Relaxed crystal structures

TiVSiO5 (C2/c), relaxed in r2SCAN+U:
{"group": "C2/c", "cell": {"a": 7.634, "b": 7.65, "c": 7.332, "beta": 121.55}, "sites": [["Ti", "4a", 0, 0, 0], ["V", "4c", 0.25, 0.25, 0], ["Si", "4e", 0, 0.3717, 0.25], ["O", "4e", 0, 0.896, 0.25], ["O", "8f", 0.0354, 0.2456, 0.094], ["O", "8f", 0.3004, 0.9978, 0.1258]]}

VWO4 (I41md), relaxed in r2SCAN+U:
{"group": "I4_1md", "cell": {"a": 6.607, "c": 6.007}, "sites": [["V", "4a", 0, 0, 0], ["W", "4a", 0, 0, 0.4868], ["O", "8b", 0, 0.2036, 0.2606], ["O", "8b", 0, 0.1973, 0.7373]]}
